Relaxed point defects in Ta3Nb3Ti26N32 (R32)

Each is one defect in a periodic cell, named by the atoms that it adds and removes. Nearby atoms may have rearranged, and its site needn't be the most stable one. Unless it was free, the lattice is the bulk crystal's, which may come from another functional.

One N vacancy (N31Nb3Ta3Ti26), relaxed in r2SCAN:
63
Lattice="-6.0367 3.4853 4.9295 -6.0367 -3.4853 -4.9295 -12.0734 -6.9706 4.9295" pbc="T T T"
Ti -6.035 -3.485 -4.92
N -7.545 -2.63 -3.686
Ti -7.54 -4.317 -2.454
Ti -6.005 -1.763 -2.476
N -9.052 -3.45 -1.256
N -4.494 -0.888 -1.255
Nb -6.1 -0.043 -0.056
Ti -16.593 -7.831 0.007
Ti -13.575 -7.818 0.001
Ti -12.048 -5.255 -0.002
Nb -15.107 -5.249 0.003
Nb -9.069 -5.21 0.006
Ti -10.55 -2.627 -0.011
Ti -7.539 -2.629 0.008
Ti -4.568 -2.605 -0.015
Ta -9.017 -0.025 -0.032
Ti -3.03 0.01 0.014
N -18.097 -6.958 1.233
N -9.06 -1.763 1.249
N -12.059 -1.733 1.238
N -3.035 -1.738 1.24
N -15.093 -7.009 1.254
N -13.552 -4.354 1.268
N -10.598 -4.336 1.256
N -7.518 -4.339 1.26
N -6.034 -1.776 1.258
N -7.559 0.902 1.277
Ti -10.577 -6.104 2.449
Ti -15.11 -8.689 2.456
Ti -19.611 -6.09 2.472
Ti -16.606 -6.111 2.463
Ti -13.579 -6.125 2.454
Ti -15.129 -3.484 2.463
Ti -12.042 -3.479 2.459
Ti -9.059 -3.484 2.464
Ti -6.037 -3.486 2.46
Ti -10.583 -0.871 2.468
Ti -7.533 -0.893 2.459
Ti -4.522 -0.861 2.463
Ti -3.03 1.729 2.466
N -13.583 -7.826 3.688
N -18.108 -5.193 3.677
N -15.107 -5.231 3.689
N -12.061 -5.235 3.694
N -9.059 -5.205 3.686
N -16.63 -2.633 3.674
N -13.553 -2.618 3.663
N -10.595 -2.632 3.673
N -7.516 -2.627 3.674
N -12.074 -0.004 3.698
N -9.071 0.027 3.658
N -6.026 -0.011 3.687
N -4.55 2.606 3.689
Ti -16.621 -4.361 4.943
Ta -13.581 -4.369 4.948
Ti -12.048 -1.72 4.934
Ta -7.544 0.884 4.927
N -22.631 -6.097 6.158
N -16.601 -6.093 6.165
N -18.111 -3.487 6.156
N -15.108 -3.513 6.198
N -10.594 -0.849 6.182
Ti -18.084 -5.212 7.382
